Relaxed structures: Fm-3m GeTe(100) on Cmcm BaZnOS(010)

4 cells of GeTe(100) on 3 of BaZnOS(010), with [001] along [001]; the film is strained by +2.5% and −0.8% in the plane and +0.1% along its normal. The learned potential PET-MAD placed the film on the substrate, for up to three pairs of terminations. DFT then relaxed up to 6 Å on each side of the interface, with the rest of the substrate held and the rest of the film rigid, and the same atoms of each slab alone.

The interface (18 Ba, 32 Ge, 18 O, 18 S, 32 Te and 18 Zn atoms), relaxed in r2SCAN+rVV10:
136
Lattice="0 6.0943 0 -11.7958 0 0 0 0 56" pbc="T T F"
S -9.831 1.525 7.283
S -5.899 1.525 7.283
S -1.967 1.525 7.283
Zn -7.866 1.521 8.451
Zn -3.934 1.521 8.451
Zn -0.002 1.521 8.451
Ba -9.829 4.568 8.451
Ba -5.896 4.568 8.451
Ba -1.965 4.568 8.451
O -7.868 3.073 9.745
O -3.936 3.073 9.745
O -0.004 3.073 9.745
O -7.867 6.058 9.734
O -3.935 6.058 9.734
O -0.003 6.058 9.734
Zn -7.864 4.57 11.033
Zn -3.932 4.57 11.033
Zn 0 4.57 11.033
Ba -9.826 1.526 11.089
Ba -5.894 1.526 11.089
Ba -1.962 1.526 11.089
S -9.83 4.571 12.228
S -5.898 4.571 12.228
S -1.966 4.571 12.228
S -7.864 1.524 13.681
S -3.932 1.524 13.681
S 0 1.524 13.681
Ba -7.864 4.571 14.792
Ba -3.932 4.571 14.792
Ba 0 4.571 14.792
Zn -9.83 1.524 14.9
Zn -5.898 1.524 14.9
Zn -1.966 1.524 14.9
O -9.83 0 16.164
O -5.898 0 16.164
O -1.966 0 16.164
O -9.83 3.047 16.164
O -5.898 3.047 16.164
O -1.966 3.047 16.164
Zn -9.83 4.571 17.428
Zn -5.898 4.571 17.428
Zn -1.966 4.571 17.428
Ba -7.864 1.524 17.535
Ba -3.932 1.524 17.535
Ba 0 1.524 17.535
S -7.864 4.571 18.647
S -3.932 4.571 18.647
S 0 4.571 18.647
S -9.806 1.525 20.089
S -5.89 1.529 20.077
S -2.003 1.525 20.09
Zn -0.009 1.516 21.244
Ba -9.818 4.572 21.216
Ba -5.895 4.577 21.213
Ba -1.983 4.571 21.22
Zn -7.837 1.526 21.31
Zn -3.956 1.523 21.335
O -0.014 0.024 22.518
O -0.012 2.99 22.538
O -7.809 0.031 22.595
O -3.982 0.024 22.621
O -7.806 3.017 22.603
O -3.985 3.011 22.638
Zn -7.869 4.576 23.844
Zn -0.003 4.562 23.757
Ba -9.869 1.524 23.917
Ba -1.926 1.522 23.943
Zn -3.931 4.572 23.878
Ba -5.908 1.54 23.965
S -9.862 4.569 24.903
S -1.924 4.56 24.941
S -5.919 4.598 25.092
Te -11.75 1.549 27.419
Ge -6.043 4.539 27.731
Te -5.867 1.703 27.755
Ge -0.233 4.841 27.833
Ge -9.01 1.343 27.921
Ge -3.094 1.508 27.993
Te -8.824 4.688 27.984
Te -3.013 4.859 28.028
Ge -6 1.504 30.72
Te -8.864 1.725 30.698
Ge -8.877 4.569 30.696
Ge -3.066 4.648 30.748
Te -11.791 4.844 30.699
Te -2.96 1.804 30.753
Te -5.903 4.812 30.839
Ge -0.096 1.551 30.857
Ge -8.873 1.747 33.789
Te -5.924 1.747 33.789
Ge -2.975 1.747 33.789
Te -0.026 1.747 33.789
Te -8.873 4.794 33.789
Ge -5.924 4.794 33.789
Te -2.975 4.794 33.789
Ge -0.026 4.794 33.789
Te -8.873 1.747 36.765
Ge -5.924 1.747 36.765
Te -2.975 1.747 36.765
Ge -0.026 1.747 36.765
Ge -8.873 4.794 36.765
Te -5.924 4.794 36.765
Ge -2.975 4.794 36.765
Te -0.026 4.794 36.765
Ge -8.873 1.747 39.742
Te -5.924 1.747 39.742
Ge -2.975 1.747 39.742
Te -0.026 1.747 39.742
Te -8.873 4.794 39.742
Ge -5.924 4.794 39.742
Te -2.975 4.794 39.742
Ge -0.026 4.794 39.742
Te -8.873 1.747 42.718
Ge -5.924 1.747 42.718
Te -2.975 1.747 42.718
Ge -0.026 1.747 42.718
Ge -8.873 4.794 42.718
Te -5.924 4.794 42.718
Ge -2.975 4.794 42.718
Te -0.026 4.794 42.718
Te -11.775 1.635 45.758
Te -5.877 1.635 45.758
Te -8.826 4.682 45.758
Te -2.928 4.682 45.758
Ge -8.921 1.845 45.864
Ge -3.023 1.845 45.864
Ge -5.972 4.893 45.864
Ge -0.074 4.893 45.864
Ge -6.005 1.909 48.532
Ge -0.107 1.909 48.532
Ge -8.954 4.956 48.532
Ge -3.056 4.956 48.532
Te -8.821 1.616 48.7
Te -2.923 1.616 48.7
Te -11.77 4.663 48.7
Te -5.872 4.663 48.7

The strained slab of Fm-3m GeTe(100) alone (32 Ge and 32 Te atoms), relaxed in r2SCAN+rVV10:
64
Lattice="0 6.0943 0 -11.7958 0 0 0 0 34.56" pbc="T T F"
Te -5.934 1.58 6.844
Te -0.036 1.58 6.844
Te -8.882 4.628 6.844
Te -2.984 4.628 6.844
Ge -8.995 1.873 7.017
Ge -3.097 1.873 7.017
Ge -6.046 4.92 7.017
Ge -0.148 4.92 7.017
Ge -6.013 1.817 9.665
Ge -0.115 1.817 9.665
Ge -8.961 4.865 9.665
Ge -3.064 4.865 9.665
Te -8.879 1.594 9.775
Te -2.981 1.594 9.775
Te -5.93 4.641 9.775
Te -0.032 4.641 9.775
Ge -8.913 1.691 12.818
Te -5.964 1.691 12.818
Ge -3.015 1.691 12.818
Te -0.066 1.691 12.818
Te -8.913 4.739 12.818
Ge -5.964 4.739 12.818
Te -3.015 4.739 12.818
Ge -0.066 4.739 12.818
Te -8.913 1.691 15.794
Ge -5.964 1.691 15.794
Te -3.015 1.691 15.794
Ge -0.066 1.691 15.794
Ge -8.913 4.739 15.794
Te -5.964 4.739 15.794
Ge -3.015 4.739 15.794
Te -0.066 4.739 15.794
Ge -8.913 1.691 18.77
Te -5.964 1.691 18.77
Ge -3.015 1.691 18.77
Te -0.066 1.691 18.77
Te -8.913 4.739 18.77
Ge -5.964 4.739 18.77
Te -3.015 4.739 18.77
Ge -0.066 4.739 18.77
Te -8.913 1.691 21.747
Ge -5.964 1.691 21.747
Te -3.015 1.691 21.747
Ge -0.066 1.691 21.747
Ge -8.913 4.739 21.747
Te -5.964 4.739 21.747
Ge -3.015 4.739 21.747
Te -0.066 4.739 21.747
Te -5.917 1.58 24.787
Te -0.019 1.58 24.787
Te -8.866 4.627 24.787
Te -2.968 4.627 24.787
Ge -8.96 1.79 24.893
Ge -3.063 1.79 24.893
Ge -6.012 4.837 24.893
Ge -0.114 4.837 24.893
Ge -6.044 1.853 27.561
Ge -0.146 1.853 27.561
Ge -8.993 4.901 27.561
Ge -3.095 4.901 27.561
Te -8.86 1.561 27.729
Te -2.962 1.561 27.729
Te -5.911 4.608 27.729
Te -0.013 4.608 27.729
